Relaxed structures from a DFT study of cyclo[CH(SiH3)CHCHCHCH] adsorbed on Si-terminated IrSi(011) (axes b < a < c)

They can include metastable forms and reference structures, such as a clean host or a free molecule. Learned potentials proposed many of the starting structures, and made any amorphous part.

A slab (C5H8Ir48Si49), relaxed in rev-vdW-DF2 with the first 48 atoms held:
110
Lattice="13.176 0 0 -5.5698 11.9409 0 0 0 25" pbc="T T F"
Si 6.923 2.416 6
Si -0.296 2.818 6
Si 2.237 5.401 6
Si 8.194 5.803 6
Si -2.449 8.386 6
Si 3.507 8.788 6
Si 6.04 11.371 6
Si -1.179 11.774 6
Ir 0.398 0.6 6.788
Ir 4.62 2.107 6.788
Ir 8.888 3.585 6.788
Ir -0.066 5.092 6.788
Ir 4.201 6.571 6.788
Ir 8.423 8.078 6.788
Ir -0.485 9.556 6.788
Ir 3.737 11.063 6.788
Ir 6.696 0.194 7.05
Ir 10.963 1.672 7.05
Ir 2.009 3.179 7.05
Ir 6.277 4.657 7.05
Ir -2.677 6.164 7.05
Ir 1.59 7.643 7.05
Ir 5.812 9.15 7.05
Ir -3.096 10.628 7.05
Si 2.703 0.961 7.837
Si 8.66 1.364 7.837
Si 11.193 3.947 7.837
Si 3.973 4.349 7.837
Si 6.506 6.932 7.837
Si -0.713 7.334 7.837
Si 1.82 9.917 7.837
Si 7.777 10.319 7.837
Si 12.434 0.724 8.916
Si 5.215 1.126 8.916
Si 7.747 3.709 8.916
Si 0.528 4.111 8.916
Si 3.061 6.694 8.916
Si 9.018 7.096 8.916
Si -1.625 9.68 8.916
Si 4.331 10.082 8.916
Ir 10.131 0.415 9.704
Ir 1.222 1.894 9.704
Ir 5.444 3.401 9.704
Ir 9.712 4.879 9.704
Ir 0.758 6.386 9.704
Ir 5.025 7.864 9.704
Ir -3.929 9.371 9.704
Ir 0.339 10.849 9.704
Ir 7.52 1.498 9.908
Ir -1.374 2.974 9.911
Ir 2.845 4.503 9.941
Ir 7.121 5.964 9.886
Ir -1.854 7.471 9.904
Ir 2.429 8.942 9.899
Ir 6.64 10.457 9.907
Ir -2.26 11.935 9.915
Si 9.507 2.642 10.723
Si -1.182 5.252 10.728
Si 4.823 5.659 10.718
Si 7.305 8.242 10.726
Si 0.118 8.631 10.721
Si 2.633 11.218 10.726
Si -4.552 11.602 10.745
Si 3.509 2.269 10.763
Si 0.108 2.103 11.888
Si 6.096 2.463 11.898
Si 8.587 5.077 11.854
Si 1.399 5.417 11.86
Si 3.928 8.008 11.917
Si -3.242 8.457 11.882
Si -0.799 11.086 11.886
Si 5.253 11.403 11.88
Ir 6.263 4.815 12.447
Ir 1.563 7.786 12.512
Ir 6.848 0.249 12.564
Ir 10.963 1.812 12.566
Ir 2.14 3.201 12.584
Ir -2.542 6.225 12.563
Ir 5.952 9.172 12.561
Ir -3.098 10.786 12.603
Ir 7.999 7.255 12.746
Ir 4.197 1.332 12.81
Ir 8.351 2.842 12.773
Ir -0.514 4.295 12.789
Ir 3.582 5.758 12.774
Ir -1.017 8.834 12.792
Ir 3.312 10.239 12.771
Ir 7.475 11.801 12.795
Si 9.092 0.593 13.394
Si 1.846 1.029 13.445
Si 10.324 4.005 13.401
Si -0.303 6.588 13.397
Si 8.183 9.543 13.401
Si 0.975 9.98 13.383
Si 4.484 3.604 13.627
Si 5.748 6.911 13.575
C 3.639 6.457 15.002
H 2.96 7.311 15.028
C 3.207 5.131 15.136
H 2.161 4.827 15.18
C 5.107 6.592 15.354
C 4.356 4.216 15.461
H 6.472 4.849 15.517
C 5.493 5.18 15.907
H 5.312 7.425 16.046
H 4.108 3.409 16.167
Si 5.598 5.24 17.797
H 6.661 6.202 18.215
H 5.903 3.882 18.338
H 4.286 5.698 18.348

A slab (C5H8Ir48Si49), relaxed in rev-vdW-DF2 with the first 48 atoms held:
110
Lattice="13.176 0 0 -5.5698 11.9409 0 0 0 25" pbc="T T F"
Si 6.923 2.416 6
Si -0.296 2.818 6
Si 2.237 5.401 6
Si 8.194 5.803 6
Si -2.449 8.386 6
Si 3.507 8.788 6
Si 6.04 11.371 6
Si -1.179 11.774 6
Ir 0.398 0.6 6.788
Ir 4.62 2.107 6.788
Ir 8.888 3.585 6.788
Ir -0.066 5.092 6.788
Ir 4.201 6.571 6.788
Ir 8.423 8.078 6.788
Ir -0.485 9.556 6.788
Ir 3.737 11.063 6.788
Ir 6.696 0.194 7.05
Ir 10.963 1.672 7.05
Ir 2.009 3.179 7.05
Ir 6.277 4.657 7.05
Ir -2.677 6.164 7.05
Ir 1.59 7.643 7.05
Ir 5.812 9.15 7.05
Ir -3.096 10.628 7.05
Si 2.703 0.961 7.837
Si 8.66 1.364 7.837
Si 11.193 3.947 7.837
Si 3.973 4.349 7.837
Si 6.506 6.932 7.837
Si -0.713 7.334 7.837
Si 1.82 9.917 7.837
Si 7.777 10.319 7.837
Si 12.434 0.724 8.916
Si 5.215 1.126 8.916
Si 7.747 3.709 8.916
Si 0.528 4.111 8.916
Si 3.061 6.694 8.916
Si 9.018 7.096 8.916
Si -1.625 9.68 8.916
Si 4.331 10.082 8.916
Ir 10.131 0.415 9.704
Ir 1.222 1.894 9.704
Ir 5.444 3.401 9.704
Ir 9.712 4.879 9.704
Ir 0.758 6.386 9.704
Ir 5.025 7.864 9.704
Ir -3.929 9.371 9.704
Ir 0.339 10.849 9.704
Ir 7.526 1.504 9.908
Ir 2.836 4.491 9.911
Ir 7.116 5.963 9.909
Ir -1.85 7.481 9.909
Ir 2.425 8.948 9.911
Ir 6.637 10.47 9.909
Ir -2.258 11.934 9.912
Ir -1.375 2.973 9.973
Si 3.503 2.278 10.745
Si 9.537 2.633 10.747
Si -1.206 5.291 10.735
Si 4.813 5.643 10.74
Si 7.313 8.248 10.733
Si 2.633 11.231 10.745
Si -4.545 11.605 10.726
Si 0.134 8.622 10.756
Si 0.126 2.153 11.858
Si 6.115 2.498 11.864
Si 8.627 5.127 11.892
Si 1.449 5.503 11.891
Si 3.9 8.135 11.886
Si -3.229 8.472 11.884
Si -0.788 11.093 11.887
Si 5.209 11.53 11.92
Ir 6.822 0.284 12.547
Ir 2.155 3.288 12.602
Ir 6.301 4.838 12.56
Ir -2.538 6.267 12.606
Ir 1.61 7.838 12.609
Ir 5.953 9.268 12.564
Ir -3.079 10.805 12.594
Ir 8.362 2.861 12.706
Ir -0.51 4.35 12.739
Ir 4.191 1.358 12.806
Ir 11.07 1.872 12.765
Ir 3.693 5.88 12.808
Ir 7.99 7.32 12.796
Ir -0.998 8.855 12.815
Ir 3.316 10.342 12.802
Ir 7.509 11.832 12.774
Si 1.865 1.062 13.408
Si 4.416 3.644 13.408
Si -0.285 6.605 13.425
Si 5.666 7.046 13.394
Si 8.211 9.594 13.404
Si 0.976 10.03 13.42
Si 8.959 0.692 13.635
Si 10.261 4.086 13.625
H 11.657 0.212 15.013
C 11.02 1.099 14.971
C 11.523 2.414 14.987
H -0.586 2.644 15.046
C 9.577 1.048 15.411
C 10.456 3.401 15.42
H 8.311 2.868 15.584
C 9.29 2.496 15.936
H 9.372 0.245 16.134
H 10.825 4.145 16.144
Si 9.275 2.484 17.829
H 8.199 1.578 18.33
H 10.598 1.982 18.312
H 9.059 3.866 18.351

A slab (C5H8Ir48Si49), relaxed in rev-vdW-DF2 with the first 48 atoms held:
110
Lattice="13.176 0 0 -5.5698 11.9409 0 0 0 25" pbc="T T F"
Si 6.923 2.416 6
Si -0.296 2.818 6
Si 2.237 5.401 6
Si 8.194 5.803 6
Si -2.449 8.386 6
Si 3.507 8.788 6
Si 6.04 11.371 6
Si -1.179 11.774 6
Ir 0.398 0.6 6.788
Ir 4.62 2.107 6.788
Ir 8.888 3.585 6.788
Ir -0.066 5.092 6.788
Ir 4.201 6.571 6.788
Ir 8.423 8.078 6.788
Ir -0.485 9.556 6.788
Ir 3.737 11.063 6.788
Ir 6.696 0.194 7.05
Ir 10.963 1.672 7.05
Ir 2.009 3.179 7.05
Ir 6.277 4.657 7.05
Ir -2.677 6.164 7.05
Ir 1.59 7.643 7.05
Ir 5.812 9.15 7.05
Ir -3.096 10.628 7.05
Si 2.703 0.961 7.837
Si 8.66 1.364 7.837
Si 11.193 3.947 7.837
Si 3.973 4.349 7.837
Si 6.506 6.932 7.837
Si -0.713 7.334 7.837
Si 1.82 9.917 7.837
Si 7.777 10.319 7.837
Si 12.434 0.724 8.916
Si 5.215 1.126 8.916
Si 7.747 3.709 8.916
Si 0.528 4.111 8.916
Si 3.061 6.694 8.916
Si 9.018 7.096 8.916
Si -1.625 9.68 8.916
Si 4.331 10.082 8.916
Ir 10.131 0.415 9.704
Ir 1.222 1.894 9.704
Ir 5.444 3.401 9.704
Ir 9.712 4.879 9.704
Ir 0.758 6.386 9.704
Ir 5.025 7.864 9.704
Ir -3.929 9.371 9.704
Ir 0.339 10.849 9.704
Ir 3.313 0.005 9.932
Ir 7.526 1.491 9.948
Ir -1.378 2.97 9.917
Ir 2.847 4.5 9.936
Ir 7.112 5.961 9.941
Ir -1.855 7.471 9.907
Ir 2.426 8.938 9.894
Ir 6.636 10.458 9.9
Si 3.524 2.268 10.741
Si 9.511 2.644 10.737
Si -1.178 5.253 10.723
Si 4.813 5.67 10.724
Si 7.295 8.256 10.716
Si 0.121 8.626 10.705
Si 2.645 11.206 10.708
Si -4.558 11.598 10.743
Si 8.59 5.071 11.839
Si 0.085 2.076 11.884
Si 6.089 2.459 11.854
Si 1.412 5.392 11.858
Si 3.918 8.013 11.904
Si -3.261 8.442 11.878
Si -0.814 11.05 11.851
Si 5.236 11.41 11.877
Ir 2.149 3.157 12.531
Ir 1.56 7.76 12.486
Ir 10.95 1.802 12.596
Ir 6.304 4.752 12.594
Ir -2.544 6.212 12.558
Ir 5.934 9.189 12.552
Ir -3.107 10.766 12.598
Ir 6.779 0.241 12.676
Ir 7.976 7.255 12.724
Ir 8.358 2.828 12.8
Ir -0.507 4.274 12.771
Ir 3.601 5.752 12.775
Ir -1.028 8.803 12.77
Ir 3.277 10.244 12.762
Ir 7.462 11.784 12.796
Ir 4.186 1.304 12.871
Si 9.083 0.575 13.406
Si 1.829 1.005 13.447
Si 10.338 4.003 13.404
Si -0.298 6.564 13.389
Si 8.172 9.528 13.405
Si 0.959 9.925 13.38
Si 4.389 3.582 13.65
Si 5.703 6.97 13.568
H 5.64 0.796 13.898
Si 7.017 4.484 14.88
C 3.624 6.492 15.02
H 2.968 7.364 15.016
C 3.159 5.183 15.146
H 2.104 4.903 15.162
H 8.237 5.264 15.284
H 7.214 3.062 15.363
C 5.099 6.595 15.355
C 4.281 4.234 15.474
C 5.49 5.153 15.82
H 5.331 7.372 16.097
H 4.041 3.477 16.233
H 5.662 5.156 16.911

A slab (C5H8Ir48Si49), relaxed in rev-vdW-DF2 with the first 48 atoms held:
110
Lattice="13.176 0 0 -5.5698 11.9409 0 0 0 25" pbc="T T F"
Si 6.923 2.416 6
Si -0.296 2.818 6
Si 2.237 5.401 6
Si 8.194 5.803 6
Si -2.449 8.386 6
Si 3.507 8.788 6
Si 6.04 11.371 6
Si -1.179 11.774 6
Ir 0.398 0.6 6.788
Ir 4.62 2.107 6.788
Ir 8.888 3.585 6.788
Ir -0.066 5.092 6.788
Ir 4.201 6.571 6.788
Ir 8.423 8.078 6.788
Ir -0.485 9.556 6.788
Ir 3.737 11.063 6.788
Ir 6.696 0.194 7.05
Ir 10.963 1.672 7.05
Ir 2.009 3.179 7.05
Ir 6.277 4.657 7.05
Ir -2.677 6.164 7.05
Ir 1.59 7.643 7.05
Ir 5.812 9.15 7.05
Ir -3.096 10.628 7.05
Si 2.703 0.961 7.837
Si 8.66 1.364 7.837
Si 11.193 3.947 7.837
Si 3.973 4.349 7.837
Si 6.506 6.932 7.837
Si -0.713 7.334 7.837
Si 1.82 9.917 7.837
Si 7.777 10.319 7.837
Si 12.434 0.724 8.916
Si 5.215 1.126 8.916
Si 7.747 3.709 8.916
Si 0.528 4.111 8.916
Si 3.061 6.694 8.916
Si 9.018 7.096 8.916
Si -1.625 9.68 8.916
Si 4.331 10.082 8.916
Ir 10.131 0.415 9.704
Ir 1.222 1.894 9.704
Ir 5.444 3.401 9.704
Ir 9.712 4.879 9.704
Ir 0.758 6.386 9.704
Ir 5.025 7.864 9.704
Ir -3.929 9.371 9.704
Ir 0.339 10.849 9.704
Ir 7.52 1.499 9.908
Ir -1.374 2.974 9.911
Ir 2.845 4.503 9.94
Ir 7.121 5.964 9.886
Ir -1.854 7.471 9.904
Ir 2.429 8.942 9.899
Ir 6.64 10.457 9.907
Ir -2.26 11.935 9.915
Si 9.507 2.642 10.723
Si -1.182 5.252 10.728
Si 4.823 5.659 10.718
Si 7.305 8.242 10.726
Si 0.118 8.632 10.721
Si 2.633 11.218 10.726
Si -4.553 11.602 10.745
Si 3.509 2.269 10.763
Si 0.108 2.103 11.887
Si 6.096 2.463 11.899
Si 8.587 5.078 11.854
Si 1.399 5.417 11.86
Si 3.928 8.009 11.916
Si -3.243 8.457 11.882
Si -0.799 11.086 11.886
Si 5.253 11.403 11.88
Ir 6.263 4.815 12.448
Ir 1.563 7.786 12.511
Ir 6.848 0.25 12.565
Ir 10.963 1.813 12.566
Ir 2.141 3.201 12.583
Ir -2.542 6.226 12.564
Ir 5.952 9.172 12.561
Ir -3.098 10.787 12.602
Ir 7.999 7.255 12.747
Ir 4.197 1.332 12.81
Ir 8.351 2.842 12.773
Ir -0.513 4.295 12.789
Ir 3.582 5.759 12.774
Ir -1.017 8.834 12.791
Ir 3.312 10.24 12.771
Ir 7.475 11.801 12.795
Si 9.092 0.593 13.394
Si 1.846 1.03 13.445
Si 10.324 4.005 13.401
Si -0.302 6.589 13.397
Si 8.183 9.543 13.401
Si 0.975 9.981 13.382
Si 4.483 3.605 13.628
Si 5.747 6.912 13.576
C 3.637 6.46 15.002
H 2.959 7.314 15.028
C 3.204 5.134 15.135
H 2.158 4.83 15.179
C 5.105 6.595 15.355
C 4.353 4.218 15.461
H 6.47 4.85 15.518
C 5.49 5.182 15.907
H 5.31 7.427 16.047
H 4.103 3.413 16.168
Si 5.594 5.241 17.797
H 6.651 6.207 18.219
H 5.905 3.883 18.337
H 4.279 5.691 18.346

A slab (C5H8Ir48Si49), relaxed in rev-vdW-DF2 with the first 48 atoms held:
110
Lattice="13.176 0 0 -5.5698 11.9409 0 0 0 25" pbc="T T F"
Si 6.923 2.416 6
Si -0.296 2.818 6
Si 2.237 5.401 6
Si 8.194 5.803 6
Si -2.449 8.386 6
Si 3.507 8.788 6
Si 6.04 11.371 6
Si -1.179 11.774 6
Ir 0.398 0.6 6.788
Ir 4.62 2.107 6.788
Ir 8.888 3.585 6.788
Ir -0.066 5.092 6.788
Ir 4.201 6.571 6.788
Ir 8.423 8.078 6.788
Ir -0.485 9.556 6.788
Ir 3.737 11.063 6.788
Ir 6.696 0.194 7.05
Ir 10.963 1.672 7.05
Ir 2.009 3.179 7.05
Ir 6.277 4.657 7.05
Ir -2.677 6.164 7.05
Ir 1.59 7.643 7.05
Ir 5.812 9.15 7.05
Ir -3.096 10.628 7.05
Si 2.703 0.961 7.837
Si 8.66 1.364 7.837
Si 11.193 3.947 7.837
Si 3.973 4.349 7.837
Si 6.506 6.932 7.837
Si -0.713 7.334 7.837
Si 1.82 9.917 7.837
Si 7.777 10.319 7.837
Si 12.434 0.724 8.916
Si 5.215 1.126 8.916
Si 7.747 3.709 8.916
Si 0.528 4.111 8.916
Si 3.061 6.694 8.916
Si 9.018 7.096 8.916
Si -1.625 9.68 8.916
Si 4.331 10.082 8.916
Ir 10.131 0.415 9.704
Ir 1.222 1.894 9.704
Ir 5.444 3.401 9.704
Ir 9.712 4.879 9.704
Ir 0.758 6.386 9.704
Ir 5.025 7.864 9.704
Ir -3.929 9.371 9.704
Ir 0.339 10.849 9.704
Ir 7.518 1.49 9.916
Ir -1.378 2.968 9.899
Ir 2.829 4.473 9.904
Ir -1.857 7.467 9.906
Ir 2.43 8.945 9.902
Ir 6.63 10.463 9.945
Ir -2.248 11.935 9.889
Ir 7.141 6.001 9.97
Si 3.506 2.263 10.745
Si 9.505 2.636 10.718
Si -1.174 5.241 10.73
Si 4.813 5.639 10.688
Si 0.127 8.618 10.712
Si 2.625 11.212 10.744
Si -4.527 11.608 10.671
Si 7.288 8.284 10.756
Si 0.096 2.122 11.871
Si 6.113 2.4 11.883
Si 8.573 5.008 11.861
Si 1.404 5.412 11.868
Si 3.924 8.041 11.903
Si -3.305 8.4 11.906
Si -0.773 11.052 11.87
Si 5.205 11.373 11.87
Ir 10.96 1.79 12.537
Ir 6.231 4.73 12.472
Ir -2.55 6.182 12.548
Ir 1.579 7.767 12.526
Ir -3.092 10.764 12.483
Ir 6.839 0.215 12.606
Ir 2.141 3.208 12.593
Ir 3.632 5.781 12.7
Ir 7.946 7.13 12.746
Ir 5.953 9.171 12.669
Ir 7.448 11.785 12.661
Ir 4.172 1.279 12.787
Ir 8.357 2.802 12.78
Ir -0.514 4.282 12.801
Ir -1.039 8.796 12.759
Ir 3.294 10.23 12.8
Si 9.092 0.576 13.42
Si 1.817 0.974 13.391
Si 4.395 3.567 13.413
Si 10.331 3.97 13.41
Si -0.302 6.575 13.39
Si 8.217 9.65 13.448
Si 0.943 9.938 13.41
Si 5.588 6.881 13.514
C 8.203 7.544 14.925
C 6.231 8.897 14.9
C 7.76 8.991 15.117
H 9.255 7.339 15.159
C 5.84 7.445 15.288
H 7.159 5.663 15.408
H 5.635 9.693 15.359
C 7.159 6.735 15.686
H 4.997 7.353 15.985
H 8.066 9.467 16.063
Si 7.471 6.769 17.568
H 8.826 6.22 17.872
H 7.373 8.159 18.102
H 6.431 5.923 18.225
